Relaxed surfaces of Rb3Pd9Ge4Si2 (Imma)

Miller indices refer to the conventional cell with roughly a = 10.8 Å, b = 7.0 Å, c = 18.3 Å. A slab's termination, or an adsorbate's site, needn't be the most stable one. Unless it was free, the lattice is the bulk crystal's, which may come from another functional.

A (013) slab (24 Ge, 54 Pd, 18 Rb and 12 Si atoms), relaxed in r2SCAN with the first 39 atoms held:
108
Lattice="10.7099 0 0 -5.3549 13.9279 0 0 0 29.6341" pbc="T T F"
Pd 5.355 12.105 12.481
Pd 5.355 2.629 12.552
Pd 0 7.081 12.623
Si 3.55 1.092 13.448
Si 7.16 1.092 13.448
Ge -1.968 5.733 13.446
Ge 1.968 5.733 13.446
Ge -3.608 10.477 13.562
Ge 3.608 10.477 13.562
Rb 0 1.4 13.8
Rb 5.355 6.074 13.836
Rb 0 10.648 13.757
Pd 2.764 3.336 13.851
Pd 7.946 3.336 13.851
Pd -2.677 8.101 13.858
Pd 2.677 8.101 13.858
Pd -2.591 12.733 13.979
Pd 2.591 12.733 13.979
Pd 0 4.738 14.673
Pd 5.355 0 14.853
Pd 5.355 9.19 15.032
Pd 2.764 1.194 15.726
Pd 7.946 1.194 15.726
Pd 2.677 5.827 15.847
Pd 8.032 5.827 15.847
Rb 5.355 3.28 15.948
Rb 0 7.854 15.87
Pd -2.591 10.592 15.854
Pd 2.591 10.592 15.854
Rb 5.355 12.528 15.905
Ge 1.746 3.451 16.143
Ge 8.963 3.451 16.143
Ge 3.387 8.195 16.259
Ge 7.322 8.195 16.259
Si -1.805 12.835 16.257
Si 1.805 12.835 16.257
Pd 5.355 6.847 17.082
Pd 0 1.823 17.224
Pd 0 11.299 17.153
Rb 0 7.316 7.867
Rb 5.355 11.758 7.992
Rb 5.355 2.151 8.15
Pd 5.355 7.583 8.2
Pd 0 12.22 8.258
Ge -2.009 11.069 8.845
Ge 2.009 11.069 8.845
Si 3.536 6.421 8.941
Si 7.174 6.421 8.941
Ge 1.827 1.861 8.97
Ge 8.883 1.861 8.97
Pd -2.689 8.684 9.324
Pd 2.689 8.684 9.324
Pd 2.886 4.139 9.435
Pd 7.824 4.139 9.435
Pd -2.726 13.435 9.378
Pd 2.726 13.435 9.378
Pd 0 10.06 10.161
Pd 0 0.651 10.413
Pd 5.355 5.17 10.535
Rb 0 4.253 10.851
Pd 2.731 6.521 11.157
Pd 7.979 6.521 11.157
Rb 5.355 8.777 11.205
Rb 0 13.317 11.19
Pd 2.747 1.952 11.274
Pd 7.963 1.952 11.274
Pd -2.656 11.12 11.273
Pd 2.656 11.12 11.273
Ge -1.665 8.725 11.544
Ge 1.665 8.725 11.544
Si 3.513 4.174 11.697
Si 7.197 4.174 11.697
Ge -3.436 13.459 11.676
Ge 3.436 13.459 11.676
Ge 1.923 0.477 18.033
Ge 8.786 0.477 18.033
Si -1.792 9.749 18.02
Si 1.792 9.749 18.02
Ge 3.695 5.201 18.126
Ge 7.015 5.201 18.126
Pd 2.738 2.805 18.434
Pd 7.972 2.805 18.434
Pd -2.593 11.975 18.428
Pd 2.593 11.975 18.428
Rb 5.355 0.62 18.499
Pd -2.587 7.394 18.506
Pd 2.587 7.394 18.506
Rb 0 4.919 18.847
Rb 5.355 9.73 18.79
Pd 0 8.587 19.318
Pd 5.355 13.286 19.272
Pd 5.355 3.884 19.549
Pd 2.653 0.503 20.329
Pd 8.057 0.503 20.329
Pd -2.444 9.798 20.264
Pd 2.444 9.798 20.264
Pd 2.787 5.308 20.373
Pd 7.923 5.308 20.373
Si -1.793 7.483 20.716
Si 1.793 7.483 20.716
Ge -3.519 12.079 20.729
Ge 3.519 12.079 20.729
Ge 3.34 2.887 20.876
Ge 7.37 2.887 20.876
Pd 5.355 1.709 21.432
Rb 0 11.816 21.532
Rb 5.355 6.889 21.753
Rb 0 1.716 21.966

A (211) slab (24 Ge, 54 Pd, 18 Rb and 12 Si atoms), relaxed in r2SCAN with the first 38 atoms held:
108
Lattice="11.1814 0 0 -1.6864 14.8262 0 0 0 28.1946" pbc="T T F"
Ge 9.647 4.501 11.963
Pd 6.931 12.6 12.091
Ge 5.901 5.874 12.218
Si 5.244 10.731 12.375
Rb 6.714 0.639 12.452
Pd 5.884 8.412 12.541
Pd 1.053 0.926 12.675
Pd 4.692 3.76 12.877
Pd 8.246 6.309 12.986
Pd 1.812 13.722 12.986
Ge 3.462 1.46 13.138
Rb 2.622 6.553 13.096
Ge 2.533 11.323 13.061
Pd 0.885 9.491 13.6
Si 10.842 2.592 13.724
Ge -0.769 7.462 13.744
Rb -1.051 12.198 13.856
Pd 4.607 12.522 13.96
Pd -0.224 5.037 14.094
Pd 9.708 0.368 14.161
Pd 6.773 10.525 14.228
Pd 1.942 3.04 14.362
Rb 7.6 3.364 14.466
Ge 7.318 8.1 14.578
Si 6.889 12.97 14.597
Pd 5.664 6.071 14.722
Rb 3.927 9.009 15.225
Ge 3.087 14.102 15.184
Pd 4.737 1.84 15.336
Ge 4.016 4.239 15.26
Pd 9.485 9.253 15.336
Pd 1.857 11.802 15.445
Pd 5.496 14.636 15.646
Pd 0.665 7.15 15.781
Rb 1.521 0.097 15.87
Si 1.305 4.831 15.947
Ge 0.648 9.688 16.104
Pd 10.8 2.962 16.231
Rb 2.693 9.775 7.637
Rb 0.079 0.971 7.932
Ge 3.67 0.559 8.143
Pd 4.417 6.96 8.167
Si 2.772 5.278 8.444
Pd 3.707 3.058 8.561
Pd 8.442 10.543 8.659
Ge 0.299 5.993 8.799
Rb 7.817 6.668 8.763
Ge -0.375 11.077 8.884
Pd 0.674 13.431 8.918
Pd 5.979 1.3 9.096
Pd -0.231 8.548 9.064
Ge 8.282 2.17 9.516
Pd 9.855 4.2 9.605
Si 7.034 12.116 9.592
Rb 3.751 12.853 9.91
Pd 2.321 7.25 9.963
Pd 7.062 14.54 9.962
Pd 5.848 10.101 10.186
Pd 9.285 12.66 10.233
Pd 4.479 5.233 10.263
Si 4.691 7.844 10.338
Pd 3.464 0.777 10.585
Ge 5.058 2.885 10.594
Rb 1.572 3.543 10.968
Ge 0.91 8.899 11.138
Pd 7.292 4.01 11.185
Pd -0.343 6.559 11.227
Pd 0.822 11.462 11.197
Ge 0.088 13.887 11.187
Pd 3.312 9.455 11.481
Pd 9.665 1.932 11.601
Rb 8.805 9.568 11.643
Si 8.594 14.469 11.772
Ge 8.11 11.062 16.3
Si 9.13 1.097 16.549
Rb 8.905 5.993 16.674
Pd 8.069 13.63 16.716
Pd 3.234 6.106 16.863
Ge 6.446 1.673 17.14
Pd 5.694 4.096 17.128
Pd 6.912 8.996 17.076
Ge 5.613 6.676 17.234
Pd -0.741 11.511 17.164
Rb 4.972 11.97 17.239
Pd 3.09 14.754 17.712
Ge 1.48 12.556 17.764
Si 1.814 7.754 17.905
Pd 8.423 2.906 18.093
Pd 0.681 5.477 18.121
Pd 2.016 10.164 18.284
Pd 10.649 1.028 18.36
Rb 2.782 2.691 18.428
Pd 4.126 8.332 18.44
Si 10.679 3.465 18.728
Pd 7.907 11.354 18.667
Ge 9.452 13.398 18.805
Pd 0.596 14.21 19.211
Pd 6.763 7.033 19.3
Pd 5.862 2.135 19.403
Ge 6.89 4.509 19.424
Ge 6.344 9.555 19.525
Rb 10.001 8.871 19.623
Pd 9.261 5.033 19.655
Si 3.946 10.37 19.733
Pd 2.922 12.491 19.729
Ge 4.583 0.156 20.163
Rb 6.433 14.512 20.341
Rb 3.689 5.95 20.648

A (112) slab (24 Ge, 54 Pd, 18 Rb and 12 Si atoms), relaxed in r2SCAN with the first 45 atoms held:
108
Lattice="11.1814 0 0 2.9461 12.4435 0 0 0 30.5119" pbc="T T F"
Rb 9.455 7.96 12.377
Ge 6.989 12.009 12.59
Si 1.431 3.698 12.663
Pd 3.797 8.083 12.695
Pd 1.473 6.222 12.883
Pd 10.331 4.361 13.072
Si 12.696 8.746 13.104
Ge 7.138 0.435 13.177
Rb 4.673 4.483 13.39
Pd 11.518 10.864 13.609
Pd 7.581 2.921 13.879
Rb 10.529 1.135 14.047
Pd 6.592 7.182 13.95
Ge 8.257 5.328 14.216
Ge 5.316 9.398 14.199
Pd 4.971 1.26 14.284
Pd 5.336 11.984 14.623
Ge 2.626 2.052 14.672
Pd 2.908 9.892 14.705
Si 10.968 6.049 14.767
Rb 8.569 10.131 14.978
Pd 1.316 4.211 15.082
Pd 11.563 8.442 15.35
Pd 7.683 0.229 15.619
Rb 3.376 6.752 15.722
Si 12.158 10.835 15.933
Ge 6.372 2.388 16.028
Pd 9.037 6.992 15.996
Pd 6.609 4.899 16.077
Pd 4.027 3.18 16.417
Ge 6.628 7.485 16.501
Ge 3.688 11.555 16.485
Rb 9.651 3.305 16.654
Pd 1.417 1.519 16.822
Pd 5.353 9.702 16.75
Pd 11.608 6.02 17.091
Rb 7.272 12.4 17.31
Ge 1.86 4.005 17.523
Pd 9.849 0.08 17.628
Si 10.429 8.138 17.596
Pd 10.471 10.662 17.817
Si 7.567 0.742 18.038
Pd 8.148 8.801 18.005
Ge 4.955 4.875 18.11
Rb 2.49 8.923 18.323
Rb 9.884 12.181 7.664
Pd 2.808 2.347 8.011
Rb 4.891 8.939 8.011
Si 3.628 4.449 8.319
Ge 12.409 8.537 8.298
Pd 1.188 0.008 8.412
Rb 10.976 5.198 8.632
Pd 2.693 6.584 8.741
Ge 10.215 0.857 8.988
Pd 12.688 10.885 9.123
Ge 7.509 4.923 9.227
Pd 8.808 2.842 9.3
Pd 10.263 9.273 9.44
Pd 5.182 5.462 9.714
Ge 7.862 9.873 9.678
Pd 7.463 7.422 9.79
Si 2.009 1.494 9.939
Pd 6.473 12.003 10.183
Rb 5.587 2.151 10.367
Pd 2.592 4.267 10.667
Pd 12.828 8.261 10.725
Pd 8.759 0.515 11.042
Pd 11.27 2.513 11.039
Si 3.238 6.507 10.999
Ge 11.458 10.472 11.163
Pd 9.097 11.192 11.44
Ge 5.852 7.166 11.554
Rb 3.639 11.19 11.566
Ge 8.809 3.052 11.668
Pd 7.476 5.239 11.823
Pd 6.604 9.534 11.884
Pd 2.65 1.568 12.176
Pd 6.253 2.774 18.594
Pd 5.36 7.346 18.813
Ge 11.26 1.521 18.958
Pd 4.37 11.77 18.991
Rb 8.301 5.58 19.148
Pd 2.848 5.692 19.242
Ge 6.06 9.772 19.159
Ge 11.674 6.464 19.532
Pd 8.812 1.88 19.738
Pd 11.49 3.972 19.664
Si 8.634 10.287 19.743
Pd 6.471 0.03 19.903
Pd 10.295 8.618 19.996
Rb 3.241 2.265 20.212
Pd 5.414 4.697 20.547
Pd 4.542 9.351 20.944
Si 6.508 2.418 20.983
Ge 4.159 6.891 21.034
Pd 6.872 11.498 21.02
Pd 12.944 7.618 21.245
Pd 0.352 1.443 21.288
Pd 10.566 5.994 21.622
Ge 4.505 11.772 21.595
Ge 10.293 3.525 21.807
Pd 7.964 3.916 21.863
Pd 9.398 10.451 21.942
Si 5.578 0.367 22.133
Ge 10.827 8.426 22.384
Rb 7.246 7.787 22.544
Rb 12.21 11.911 22.457
Rb 2.231 4.741 23.105

A (013) slab (24 Ge, 54 Pd, 18 Rb and 12 Si atoms), relaxed in r2SCAN with the first 36 atoms held:
108
Lattice="10.7099 0 0 -5.3549 13.9279 0 0 0 28.8816" pbc="T T F"
Pd 5.355 6.847 12.552
Pd 0 11.299 12.623
Pd 0 1.823 12.694
Ge 1.968 0.475 13.517
Ge 8.742 0.475 13.517
Si -1.805 9.763 13.52
Si 1.805 9.763 13.52
Ge 3.608 5.22 13.633
Ge 7.101 5.22 13.633
Rb 0 5.39 13.828
Rb 5.355 0.816 13.907
Pd 2.677 2.843 13.929
Pd 8.032 2.843 13.929
Rb 5.355 10.071 13.871
Pd -2.591 12.006 13.922
Pd 2.591 12.006 13.922
Pd -2.591 7.476 14.05
Pd 2.591 7.476 14.05
Pd 5.355 13.409 14.744
Pd 0 8.67 14.924
Pd 5.355 3.932 15.103
Pd -2.591 9.865 15.797
Pd 2.591 9.865 15.797
Pd 2.677 0.57 15.919
Pd 8.032 0.57 15.919
Rb 0 2.596 15.941
Pd 2.591 5.334 15.925
Pd 8.119 5.334 15.925
Rb 5.355 7.27 15.976
Rb 0 11.95 16.019
Ge -3.608 12.121 16.214
Ge 3.608 12.121 16.214
Ge 3.387 2.937 16.33
Ge 7.322 2.937 16.33
Si -1.805 7.578 16.328
Si 1.805 7.578 16.328
Rb 5.355 6.585 8.04
Rb 0 11.025 8.079
Rb 0 1.625 8.173
Pd 5.355 2.29 8.281
Pd 0 6.975 8.335
Pd 5.355 11.584 8.327
Ge -1.999 5.791 8.907
Ge 1.999 5.791 8.907
Si 3.514 1.168 9.014
Si 7.196 1.168 9.014
Ge -3.379 10.487 8.99
Ge 3.379 10.487 8.99
Pd 2.662 3.416 9.392
Pd 8.048 3.416 9.392
Pd -2.663 8.161 9.443
Pd 2.663 8.161 9.443
Pd -2.555 12.847 9.493
Pd 2.555 12.847 9.493
Pd 0 4.796 10.222
Pd 5.355 9.242 10.521
Pd 0 13.837 10.585
Pd 2.717 1.262 11.235
Pd 7.993 1.262 11.235
Rb 5.355 3.539 11.25
Pd 2.644 5.87 11.34
Pd 8.066 5.87 11.34
Rb 0 8.072 11.262
Pd -2.558 10.609 11.333
Pd 2.558 10.609 11.333
Rb 5.355 12.687 11.261
Ge 1.663 3.472 11.619
Ge 9.047 3.472 11.619
Ge 3.432 8.199 11.736
Ge 7.278 8.199 11.736
Si -1.843 12.85 11.746
Si 1.843 12.85 11.746
Pd 5.355 1.606 17.14
Pd 0 5.936 17.342
Pd 5.355 10.531 17.356
Si 1.845 4.487 18.09
Si 8.865 4.487 18.09
Ge -3.434 9.135 18.06
Ge 3.434 9.135 18.06
Ge -1.652 13.869 18.199
Ge 1.652 13.869 18.199
Pd 2.635 6.719 18.499
Pd 8.075 6.719 18.499
Pd -2.603 11.454 18.483
Pd 2.603 11.454 18.483
Pd 2.6 2.138 18.59
Pd 8.11 2.138 18.59
Rb 5.355 4.503 18.825
Rb 5.355 13.692 18.8
Rb 0 9.071 18.993
Pd 0 3.422 19.326
Pd 5.355 8.016 19.352
Pd 0 12.492 19.676
Pd 2.472 4.541 20.341
Pd 8.238 4.541 20.341
Pd 2.785 0.05 20.446
Pd 7.925 0.05 20.446
Pd -2.902 9.251 20.39
Pd 2.902 9.251 20.39
Si 1.748 2.232 20.78
Si 8.961 2.232 20.78
Ge 3.524 6.839 20.814
Ge 7.186 6.839 20.814
Ge -1.965 11.531 20.881
Ge 1.965 11.531 20.881
Rb 5.355 1.746 21.713
Rb 0 6.219 21.818
Rb 5.355 10.923 21.943

A (112) slab (24 Ge, 54 Pd, 18 Rb and 12 Si atoms), relaxed in r2SCAN with the first 45 atoms held:
108
Lattice="11.1814 0 0 2.9461 12.4435 0 0 0 30.6276" pbc="T T F"
Ge 1.86 4.005 12.297
Pd 9.849 0.08 12.402
Si 10.429 8.138 12.369
Pd 10.471 10.662 12.59
Si 7.567 0.742 12.811
Pd 8.148 8.801 12.778
Ge 4.955 4.875 12.883
Rb 2.49 8.923 13.096
Pd 6.389 2.86 13.315
Pd 5.398 7.361 13.585
Pd 4.409 11.622 13.657
Rb 8.346 5.575 13.753
Ge 11.369 1.395 13.906
Ge 6.074 9.768 13.922
Pd 2.788 5.7 13.99
Pd 11.388 3.981 14.33
Pd 8.96 1.888 14.411
Ge 11.624 6.493 14.379
Si 8.785 10.489 14.473
Rb 3.44 2.128 14.685
Pd 10.314 8.651 14.788
Pd 6.434 0.438 15.057
Pd 5.5 4.669 15.325
Rb 12.374 11.192 15.428
Si 7.029 2.831 15.64
Ge 4.189 6.828 15.735
Pd 6.854 11.432 15.702
Pd 4.426 9.339 15.783
Pd 1.844 7.62 16.123
Ge 9.74 3.552 16.191
Ge 4.445 11.925 16.208
Rb 7.468 7.745 16.36
Pd 11.405 1.698 16.457
Pd 10.416 5.959 16.528
Pd 9.425 10.46 16.798
Rb 2.143 4.397 17.017
Ge 10.859 8.445 17.23
Si 5.3 0.134 17.303
Pd 7.666 4.52 17.335
Pd 5.342 2.658 17.523
Pd 3.018 0.797 17.712
Si 5.384 5.182 17.744
Ge 2.772 9.315 17.817
Rb 8.542 0.92 18.03
Pd 4.206 7.3 18.249
Rb 4.963 4.269 7.442
Rb 10.852 1.414 7.876
Ge 7.343 0.656 7.999
Pd 11.803 11.205 8.451
Rb 8.829 9.806 8.655
Pd 7.563 2.978 8.891
Ge 8.415 5.317 8.867
Pd 6.694 7.215 8.954
Ge 5.361 9.319 9.025
Pd 5.182 1.302 9.136
Ge 2.772 1.92 9.344
Pd 3.001 10.087 9.537
Pd 5.272 11.889 9.459
Si 10.916 5.871 9.556
Pd 1.346 4.068 9.909
Rb 3.321 6.689 10.06
Pd 7.714 0.251 10.448
Pd 11.559 8.494 10.378
Si 12.154 10.8 10.688
Pd 6.609 4.989 10.804
Pd 9.042 6.969 10.791
Ge 6.341 2.478 10.892
Pd 3.997 3.207 11.145
Rb 9.72 3.141 11.313
Ge 6.604 7.548 11.318
Ge 3.693 11.67 11.274
Pd 5.293 9.718 11.55
Pd 1.552 1.565 11.558
Pd 11.581 5.963 11.866
Rb 7.392 12.204 11.882
Pd 10.5 3.613 18.613
Pd 3.127 11.734 18.642
Ge 9.197 5.817 18.761
Ge 0.945 1.663 18.855
Rb 6.104 10.18 18.867
Pd 11.839 10.086 19.051
Ge 9.471 10.871 19.276
Si 3.619 2.462 19.376
Pd 6.797 6.316 19.364
Pd 9.232 8.396 19.371
Pd 5.156 0.684 19.674
Rb 12.397 6.677 19.665
Pd 4.256 4.785 19.842
Pd 3.335 9.144 20.187
Si 4.948 7.299 20.518
Pd 10.533 1.359 20.644
Pd 1.658 3.4 20.558
Ge 13.108 11.304 20.923
Pd 10.668 12.008 21.029
Pd 9.344 6.121 21.144
Ge 10.403 3.842 21.205
Ge 7.66 8.008 21.332
Pd 8.188 10.486 21.299
Pd 4.164 2.508 21.632
Pd 5.472 9.019 22.047
Ge 5.564 0.47 22.072
Si 3.05 4.664 22.103
Rb 6.937 4.08 22.227
Pd 3.37 7.038 22.188
Pd 11.993 5.223 22.436
Si 3.17 9.609 22.526
Rb 1.901 0.324 22.695
Rb 10.852 8.978 22.915

A (211) slab (24 Ge, 54 Pd, 18 Rb and 12 Si atoms), relaxed in r2SCAN with the first 36 atoms held:
108
Lattice="11.1814 0 0 -1.6864 14.8262 0 0 0 27.8598" pbc="T T F"
Pd 0.885 9.491 12.091
Si 10.842 2.592 12.215
Ge -0.769 7.462 12.235
Rb -1.051 12.198 12.347
Pd 4.607 12.522 12.45
Pd -0.224 5.037 12.585
Pd 9.708 0.368 12.652
Pd 6.773 10.525 12.719
Pd 1.942 3.04 12.853
Rb 7.6 3.364 12.957
Ge 7.318 8.1 13.068
Si 6.889 12.97 13.088
Pd 5.664 6.071 13.213
Rb 3.927 9.009 13.716
Ge 3.087 14.102 13.675
Pd 4.737 1.84 13.827
Ge 4.016 4.239 13.751
Pd 9.485 9.253 13.827
Pd 1.857 11.802 13.935
Pd 5.496 14.636 14.137
Pd 0.665 7.15 14.271
Rb 1.521 0.097 14.36
Si 1.305 4.831 14.438
Ge 0.648 9.688 14.595
Pd 10.8 2.962 14.722
Ge 8.084 11.061 14.849
Si 9.113 1.092 15.006
Rb 8.897 5.826 15.084
Pd 8.067 13.599 15.172
Pd 3.236 6.114 15.307
Pd 6.875 8.947 15.508
Pd 5.681 4.083 15.617
Pd -0.753 11.496 15.617
Ge 6.402 1.685 15.693
Rb 4.805 11.74 15.728
Ge 5.645 6.648 15.769
Rb 7.77 6.477 7.439
Rb 3.492 12.709 7.872
Pd 9.43 3.614 8.07
Si 7.069 12.113 8.192
Ge 7.699 1.939 8.251
Pd 2.506 7.261 8.501
Pd 7.071 14.513 8.52
Rb 1.605 3.458 8.622
Ge 5.238 2.81 8.731
Pd 4.733 5.333 8.774
Pd 5.781 10.219 8.824
Si 4.734 7.807 8.889
Pd 9.286 12.826 9
Ge 0.91 8.899 9.37
Ge 0.371 13.834 9.372
Pd 3.645 1.013 9.458
Pd 7.291 4.025 9.81
Pd 0.88 11.392 9.754
Pd -0.24 6.776 9.949
Rb 8.822 9.548 9.883
Pd 3.275 9.428 10.012
Pd 9.539 1.926 10.247
Ge 9.734 4.594 10.275
Si 8.492 14.479 10.393
Pd 6.849 12.417 10.56
Ge 5.938 5.823 10.772
Rb 6.584 0.415 10.92
Si 5.121 10.706 10.978
Pd 1 0.867 11.132
Pd 5.815 8.363 11.069
Pd 4.663 3.545 11.237
Pd 8.283 6.301 11.432
Pd 1.802 13.663 11.407
Rb 2.614 6.374 11.505
Ge 2.526 11.316 11.547
Ge 3.396 1.379 11.789
Si 1.862 7.845 16.235
Pd 2.997 14.742 16.23
Ge 1.369 12.71 16.398
Rb 2.792 2.739 16.561
Pd 8.441 2.903 16.631
Pd 1.954 10.317 16.711
Pd 0.743 5.718 16.823
Pd 10.654 0.924 16.889
Pd 4.116 8.253 16.976
Rb 9.869 8.777 17.114
Si 10.689 3.398 17.211
Ge 9.511 13.229 17.163
Pd 7.723 11.24 17.294
Ge 6.895 4.479 17.851
Ge 6.188 9.299 17.867
Pd 5.685 2.243 17.961
Pd 0.463 14.506 17.957
Pd 7.051 6.989 18.063
Pd 9.301 5.131 18.239
Rb 6.118 14.384 18.228
Pd 2.905 12.491 18.304
Pd 1.699 8.115 18.524
Si 3.409 10.12 18.596
Ge 4.502 0.174 18.766
Pd 0.646 4.021 19.135
Ge 0.701 1.508 19.164
Si 0.144 6.399 19.196
Pd 5.503 11.172 19.215
Rb 3.894 5.681 19.435
Pd 9.24 14.017 19.389
Pd 3.04 1.916 19.524
Pd 7.887 9.42 19.594
Ge 8.982 7.207 19.723
Ge 8.061 11.895 19.737
Rb 0.375 11.359 20.203
Rb 8.758 2.825 20.555

A (100) slab (16 Ge, 36 Pd, 12 Rb and 8 Si atoms), relaxed in r2SCAN with the first 30 atoms held:
72
Lattice="6.987 0 0 0 18.3461 0 0 0 24.8634" pbc="T T F"
Pd 0.324 7.729 10.541
Pd 3.17 7.729 10.541
Pd 3.817 10.617 10.541
Pd 6.663 10.617 10.541
Pd 3.73 4.587 10.627
Pd 6.751 4.587 10.627
Pd 0.236 13.76 10.627
Pd 3.257 13.76 10.627
Pd 0.324 1.444 10.714
Pd 3.17 1.444 10.714
Pd 3.817 16.902 10.714
Pd 6.663 16.902 10.714
Ge 5.24 6.455 11.337
Ge 1.747 11.891 11.337
Si 5.24 0.337 11.5
Si 1.747 18.009 11.5
Ge 1.747 5.929 11.558
Ge 5.24 12.417 11.558
Pd 0 0 13.305
Pd 3.493 0 13.305
Rb 1.747 2.984 13.305
Rb 5.24 3.235 13.305
Pd 3.684 6.187 13.305
Pd 6.797 6.187 13.305
Rb 1.747 9.043 13.305
Rb 5.24 9.303 13.305
Pd 0.19 12.159 13.305
Pd 3.303 12.159 13.305
Rb 1.747 15.111 13.305
Rb 5.24 15.362 13.305
Rb 5.24 5.92 7.637
Rb 1.747 12.426 7.637
Rb 1.747 0.22 7.655
Rb 1.747 6.233 7.75
Rb 5.24 12.113 7.75
Rb 5.24 18.126 7.655
Pd 3.693 2.981 8.142
Pd 6.788 2.981 8.142
Pd 0 9.173 8.113
Pd 3.493 9.173 8.113
Pd 0.199 15.365 8.142
Pd 3.294 15.365 8.142
Ge 1.747 3.23 9.595
Ge 5.24 15.116 9.595
Si 5.24 8.84 9.662
Si 1.747 9.506 9.662
Ge 5.24 2.683 9.939
Ge 1.747 15.663 9.939
Si 5.24 0.325 15.138
Si 1.747 18.021 15.138
Ge 1.747 5.89 15.153
Ge 5.24 12.456 15.153
Ge 5.24 6.428 15.305
Ge 1.747 11.918 15.305
Pd 0.339 1.452 15.946
Pd 3.154 1.452 15.946
Pd 3.833 16.894 15.946
Pd 6.648 16.894 15.946
Pd 3.81 4.552 16.072
Pd 6.671 4.552 16.072
Pd 0.335 7.745 16.134
Pd 3.158 7.745 16.134
Pd 3.829 10.601 16.134
Pd 6.652 10.601 16.134
Pd 0.316 13.794 16.072
Pd 3.177 13.794 16.072
Si 5.24 8.748 16.531
Si 1.747 9.598 16.531
Ge 5.24 2.599 16.563
Ge 1.747 3.387 16.574
Ge 5.24 14.959 16.574
Ge 1.747 15.747 16.563

A (111) slab (32 Ge, 72 Pd, 24 Rb and 16 Si atoms), relaxed in r2SCAN with the first 53 atoms held:
144
Lattice="12.7875 0 0 3.8177 19.2568 0 0 0 27.0367" pbc="T T F"
Pd 10.211 1.778 11.48
Pd 5.726 11.407 11.48
Pd 8.098 6.653 11.668
Pd 10.007 16.281 11.668
Si 12.677 2.244 11.831
Rb 11.166 5.305 11.89
Ge 9.518 8.7 11.936
Si 8.192 11.23 12.036
Rb 6.681 14.694 11.966
Ge 5.218 17.79 11.981
Pd 7.865 3.501 12.131
Pd 12.016 8.514 12.235
Pd 9.628 13.159 12.222
Pd 7.739 18.239 12.539
Pd 3.734 13.295 12.648
Pd 1.679 3.695 12.738
Ge 10.238 18.564 12.675
Rb 4.772 2.347 12.834
Ge 3.309 5.603 12.797
Ge 1.75 8.471 12.95
Rb 13.075 11.727 12.913
Pd 3.38 10.379 13.009
Pd 1.326 0.779 13.099
Ge 11.427 14.767 13.072
Pd 13.925 15.092 13.208
Pd 8.219 0.915 13.525
Pd 5.83 5.56 13.512
Pd 9.982 10.573 13.616
Si 9.654 2.844 13.71
Ge 8.329 5.374 13.811
Ge 3.659 15.541 13.766
Rb 14.983 18.636 13.78
Rb 6.681 8.769 13.856
Si 5.169 11.83 13.915
Pd 9.749 7.421 14.079
Pd 11.658 17.05 14.079
Pd 12.12 2.667 14.267
Pd 7.635 12.296 14.267
Pd 3.613 7.542 14.455
Pd 5.522 17.17 14.455
Si 10.101 12.762 14.619
Rb 8.59 15.822 14.678
Ge 6.942 19.217 14.723
Si 1.799 2.491 14.824
Rb 13.075 5.955 14.754
Ge 11.612 9.051 14.768
Pd 5.289 14.019 14.919
Pd 3.234 4.419 15.009
Pd 9.44 19.031 15.023
Pd 14.133 9.5 15.326
Pd 10.127 4.555 15.435
Ge 3.844 9.825 15.462
Pd 11.891 14.213 15.526
Rb 2.874 6.823 7.52
Rb 11.364 16.726 7.48
Rb 4.883 13.89 7.875
Pd 6.341 8.99 7.989
Pd 8.484 18.284 8.013
Si 6.255 0.74 8.148
Rb 9.095 4.163 8.384
Si 14.302 9.913 8.387
Ge 8.433 7.789 8.483
Ge 5.222 4.44 8.622
Rb 10.816 11.067 8.613
Ge 13.385 14.189 8.638
Ge 15.918 18.016 8.714
Rb 2.587 1.43 8.877
Pd 15.262 15.713 8.898
Pd 3.913 10.617 9.002
Pd 7.944 15.514 8.978
Si 10.861 0.816 9.146
Pd 12.494 5.894 9.119
Si 6.255 10.967 9.109
Pd 8.481 0.801 9.171
Pd 6.529 6.504 9.154
Pd 14.297 12.056 9.384
Pd 12.185 2.765 9.623
Pd 5.306 17.152 9.566
Pd 6.292 2.507 9.748
Ge 12.88 8.224 9.666
Pd 10.419 7.883 9.835
Ge 9.668 14.21 9.942
Pd 7.979 12.378 9.976
Ge 1.239 4.346 10.105
Ge 7.7 17.522 10.182
Pd 7.783 9.467 10.294
Pd 9.738 18.981 10.302
Pd 3.598 4.759 10.495
Pd 11.988 14.19 10.717
Pd 14.6 9.659 10.823
Pd 12.589 0.07 10.853
Ge 14.699 14.159 10.922
Rb 13.088 17.379 10.897
Ge 6.193 4.924 10.997
Rb 4.698 8.143 10.992
Si 3.244 11.638 10.985
Si 7.689 1.271 11.271
Pd 1.475 6.64 11.258
Pd 3.399 16.133 11.449
Pd 9.771 1.615 15.745
Ge 13.445 16.216 15.658
Ge 12.01 18.9 15.705
Pd 11.553 11.3 15.816
Rb 6.767 3.104 15.924
Ge 5.081 6.159 15.919
Pd 7.605 6.38 15.929
Pd 15.984 16.369 16.042
Rb 15.242 13.034 16.071
Pd 5.742 11.356 16.182
Pd 3.562 1.769 16.381
Ge 10.27 6.908 16.438
Si 7.161 13.219 16.548
Ge 5.647 16.345 16.73
Pd 1.005 3.423 16.784
Pd 9.548 13.276 16.815
Pd 7.381 18.084 16.817
Si 11.414 3.001 16.915
Pd 5.151 8.448 17.067
Pd 11.95 8.584 17.113
Pd 13.947 18.148 17.336
Si 3.317 3.902 17.469
Pd 2.72 10.053 17.649
Si 11.966 12.957 17.633
Ge 5.29 0.399 17.709
Pd 11.503 5.214 17.719
Ge 13.137 10.695 17.743
Rb 8.79 10.112 17.836
Pd 13.172 15.024 17.804
Pd 7.353 15.107 17.824
Pd 7.757 0.548 17.86
Rb 0.906 0.271 18.338
Ge 10.232 1.181 18.257
Pd 4.941 5.43 18.264
Pd 9.078 6.688 18.426
Ge 6.747 7.056 18.352
Ge 4.915 10.625 18.445
Pd 4.478 15.214 18.426
Pd 5.92 12.821 18.5
Ge 15.127 16.296 18.468
Pd 4.925 2.641 18.576
Rb 1.907 6.988 18.567
Rb 10.475 16.52 18.576
Rb 8.223 3.776 19.62
Rb 15.1 12.823 20.053
